Relaxed surfaces of PbBi2TeSe3 (P21/m)

Miller indices refer to the conventional cell with roughly a = 9.0 Å, b = 4.2 Å, c = 11.9 Å, beta = 90.5°. A slab's termination, or an adsorbate's site, needn't be the most stable one. Unless it was free, the lattice is the bulk crystal's, which may come from another functional.

A (001) slab (4 Bi, 2 Pb, 6 Se and 2 Te atoms), relaxed in r2SCAN+rVV10:
14
Lattice="4.2565 0 0 0 8.8379 0 0 0 23.4617" pbc="T T F"
Te 3.192 2.598 7.249
Se 3.192 6.898 7.331
Bi 1.064 5.038 7.634
Pb 1.064 0.224 7.676
Bi 3.192 2.452 10.302
Se 1.064 4.638 10.26
Se 1.064 0.515 10.427
Se 3.192 7.652 13.035
Se 3.192 3.528 13.202
Bi 1.064 5.715 13.16
Bi 3.192 3.129 15.828
Pb 3.192 7.943 15.786
Se 1.064 1.269 16.131
Te 1.064 5.568 16.212

A (100) slab (8 Bi, 4 Pb, 12 Se and 4 Te atoms), relaxed in r2SCAN+rVV10:
28
Lattice="4.2565 0 0 0 12.0021 0 0 0 30.2871" pbc="T T F"
Se 1.064 2.052 7.389
Se 1.064 7.821 7.421
Pb 1.064 10.659 7.36
Bi 3.192 2.22 9.139
Bi 3.192 7.651 9.333
Te 3.192 10.921 9.516
Se 3.192 4.899 10.02
Se 1.064 7.833 11.493
Te 1.064 1.839 11.795
Bi 1.064 10.475 12.084
Bi 1.064 4.918 12.227
Se 3.192 10.612 13.899
Pb 3.192 1.979 14.06
Se 3.192 4.824 14.125
Se 1.064 7.178 16.162
Pb 1.064 10.023 16.228
Se 1.064 1.39 16.388
Bi 3.192 7.084 18.06
Bi 3.192 1.527 18.203
Te 3.192 10.163 18.492
Se 3.192 4.169 18.794
Se 1.064 7.103 20.267
Te 1.064 1.081 20.771
Bi 1.064 4.351 20.954
Bi 1.064 9.782 21.148
Pb 3.192 1.343 22.927
Se 3.192 4.181 22.866
Se 3.192 9.95 22.898

A (001) slab (4 Bi, 2 Pb, 6 Se and 2 Te atoms), relaxed in r2SCAN+rVV10:
14
Lattice="4.2565 0 0 0 8.8379 0 0 0 23.8877" pbc="T T F"
Se 3.192 3.377 7.346
Se 3.192 7.494 7.324
Bi 1.064 5.563 7.424
Bi 3.192 3.079 9.956
Pb 3.192 7.887 10.122
Se 1.064 1.169 10.426
Te 1.064 5.446 10.39
Te 3.192 3.392 13.497
Se 3.192 7.669 13.461
Pb 1.064 0.951 13.765
Bi 1.064 5.759 13.932
Bi 3.192 3.275 16.464
Se 1.064 5.461 16.542
Se 1.064 1.344 16.564

A (20-1) slab (12 Bi, 6 Pb, 18 Se and 6 Te atoms), relaxed in r2SCAN+rVV10:
42
Lattice="4.2565 0 0 0 26.039 0 0 0 31.4931" pbc="T T F"
Se 1.064 5.519 7.356
Bi 3.192 4.475 8.694
Se 1.064 9.694 9.204
Pb 1.064 12.392 9.965
Se 3.192 6.158 10.827
Bi 3.192 8.993 11.011
Te 1.064 2.776 11.103
Se 1.064 15.698 11.196
Te 3.192 12.032 12.109
Bi 1.064 5.27 12.801
Bi 3.192 15.265 12.881
Se 1.064 8.394 13.086
Se 1.064 21.099 13.127
Pb 3.192 1.931 13.166
Pb 1.064 23.781 14.013
Bi 1.064 10.757 14.393
Se 3.192 4.364 14.508
Se 3.192 17.535 14.491
Bi 3.192 20.384 14.907
Se 1.064 0.906 15.333
Te 1.064 14.005 15.375
Te 3.192 23.325 16.118
Se 3.192 10.386 16.16
Bi 1.064 16.947 16.586
Se 1.064 6.928 16.985
Se 1.064 19.796 17.002
Bi 3.192 0.535 17.1
Pb 3.192 13.55 17.48
Pb 1.064 9.361 18.327
Se 3.192 2.898 18.407
Se 3.192 16.232 18.366
Bi 1.064 22.066 18.612
Bi 3.192 6.022 18.692
Te 1.064 25.299 19.384
Se 3.192 21.633 20.297
Te 3.192 8.516 20.39
Bi 1.064 2.298 20.482
Se 1.064 5.134 20.667
Pb 3.192 24.939 21.528
Se 3.192 1.598 22.289
Bi 1.064 6.817 22.799
Se 3.192 5.773 24.137

A (20-1) slab (20 Bi, 10 Pb, 30 Se and 10 Te atoms), relaxed in r2SCAN+rVV10:
70
Lattice="4.2565 0 0 0 26.039 0 0 0 39.6275" pbc="T T F"
Se 1.064 5.671 7.478
Bi 3.192 4.568 8.77
Se 1.064 9.69 9.277
Pb 1.064 12.409 9.989
Se 3.192 6.171 10.962
Te 1.064 2.808 11.136
Bi 3.192 8.999 11.087
Se 1.064 15.698 11.128
Te 3.192 12.082 12.142
Bi 3.192 15.309 12.837
Bi 1.064 5.201 12.92
Se 1.064 21.129 13.138
Pb 3.192 1.816 13.16
Se 1.064 8.431 13.171
Pb 1.064 23.802 13.981
Bi 1.064 10.823 14.389
Se 3.192 17.568 14.526
Se 3.192 4.207 14.562
Bi 3.192 20.35 14.91
Te 1.064 14.098 15.258
Se 1.064 0.915 15.356
Te 3.192 23.385 16.108
Se 3.192 10.424 16.186
Bi 1.064 16.874 16.637
Se 1.064 19.824 17.007
Bi 3.192 0.498 17.136
Se 1.064 6.391 17.09
Pb 3.192 13.529 17.447
Pb 1.064 9.067 18.043
Se 3.192 16.208 18.414
Bi 1.064 22.148 18.425
Se 3.192 2.792 18.655
Bi 3.192 5.667 18.872
Te 1.064 25.348 19.347
Se 1.064 12.192 19.448
Se 3.192 21.684 20.179
Te 3.192 8.528 20.28
Bi 1.064 2.169 20.755
Se 1.064 5.045 20.973
Bi 3.192 11.727 21.203
Se 1.064 17.668 21.213
Pb 3.192 24.809 21.585
Pb 1.064 20.347 22.181
Se 3.192 1.446 22.538
Bi 1.064 7.339 22.492
Se 3.192 14.051 22.62
Bi 3.192 17.002 22.99
Se 1.064 23.451 23.442
Te 1.064 10.491 23.519
Se 3.192 6.921 24.272
Te 3.192 19.778 24.37
Bi 1.064 13.526 24.718
Se 1.064 3.629 25.065
Se 1.064 16.308 25.102
Bi 3.192 23.053 25.238
Pb 3.192 10.074 25.646
Pb 1.064 6.021 26.468
Se 3.192 12.747 26.489
Se 3.192 25.445 26.456
Bi 3.192 2.635 26.708
Bi 1.064 18.566 26.791
Te 1.064 21.793 27.486
Te 3.192 5.029 28.491
Se 3.192 18.178 28.499
Bi 1.064 24.877 28.54
Se 1.064 1.666 28.665
Pb 3.192 21.467 29.639
Se 3.192 24.186 30.35
Bi 1.064 3.269 30.858
Se 3.192 2.166 32.15
